Relaxed structures from a DFT study of the aqueous cleavage of the Ga-O bond of Ga(OH)2(H2O)-OGa(OH)2(H2O) (a cluster model of Ga2O3) by HCl; 3 further explicit waters, its parts already together

They can include metastable forms and fragments. Learned potentials proposed many of the starting structures.

The reactants' complex (1 Cl, 2 Ga, 15 H and 10 O atoms, singlet), relaxed in B3LYP-D4 in a continuum of water:
28
pbc="F F F"
O 1.117 3.001 -1.333
Ga 0.487 1.288 -1.511
O -0.902 1.002 -2.715
O 1.807 -0.001 -1.827
O -0.358 0.916 0.155
Ga -1.613 -0.468 0.567
O -2.64 -0.11 -1.186
O -3.157 -0.092 1.493
O -0.601 -0.921 2.353
Cl 2.45 -1.467 2.3
O 1.466 1.52 2.005
O 1.44 -2.086 -0.492
O -1.019 -2.127 -0.077
H 1.585 3.299 -2.128
H -0.628 0.483 -3.486
H 1.626 -1.216 -1.061
H 2.703 0.341 -1.683
H -2.038 0.315 -1.89
H -3.069 -0.26 2.442
H -0.689 -0.238 3.038
H 0.369 -1.133 2.315
H 0.271 1.135 0.901
H 1.927 0.658 2.121
H 2.118 2.1 1.582
H 0.388 -2.133 -0.338
H 1.838 -1.919 0.412
H -3.396 0.488 -1.065
H -1.482 -2.378 -0.891

The products' complex (1 Cl, 2 Ga, 15 H and 10 O atoms, singlet), relaxed in B3LYP-D4 in a continuum of water:
28
pbc="F F F"
O 0.413 0.657 1.577
Ga -0.482 -0.993 1.704
O 0.475 -2.105 2.804
O -0.259 -1.66 -0.115
O -2.278 -0.859 2.01
Ga -2.087 1.299 -1.108
O -1.807 -0.414 -1.756
O -3.158 1.242 0.382
O -0.312 1.837 -0.591
Cl -2.716 2.737 -2.661
O 3.039 0.14 1.146
O 2.179 -1.174 -1.021
O 1.482 1.122 -2.342
H -0.009 1.409 0.29
H -0.039 -2.884 3.065
H -0.889 -1.216 -0.785
H 0.671 -1.553 -0.479
H -2.629 -0.886 -1.957
H -3.286 2.111 0.792
H 0.386 1.595 -1.287
H 0.253 1.222 2.349
H -2.641 -0.108 1.487
H 2.106 0.374 1.391
H 3.361 -0.411 1.875
H 2.635 -0.776 -0.229
H 2.754 -1.879 -1.355
H 1.774 0.245 -1.99
H 1.065 0.93 -3.197

An intermediate (1 Cl, 2 Ga, 15 H and 10 O atoms, singlet), relaxed in B3LYP-D4 in a continuum of water:
28
pbc="F F F"
O -1.406 -2.68 -1.876
Ga -1.121 -1.214 -0.825
O -1.132 -1.722 1.038
O -2.229 0.246 -0.964
O 0.697 -0.74 -1.043
Ga 2.123 -1.141 0.147
O 2.541 0.493 0.884
O 1.107 1.485 -2.362
O 1.358 -2.297 1.387
Cl 3.775 -2.068 -0.995
O 0.353 1.956 1.602
O -1.539 0.327 2.552
O -0.862 2.533 -0.833
H -2.332 -2.964 -1.854
H -0.199 -2.051 1.281
H -1.464 1.739 -0.897
H -2.803 0.19 -1.743
H 3.241 0.438 1.552
H 0.858 0.086 -1.6
H -1.324 -0.939 1.666
H 1.581 -3.229 1.236
H 0.401 2.019 -1.919
H -0.041 2.239 0.747
H 1.158 1.433 1.358
H -0.813 0.949 2.255
H -1.368 0.152 3.49
H 0.852 1.445 -3.297
H -1.413 3.314 -0.987
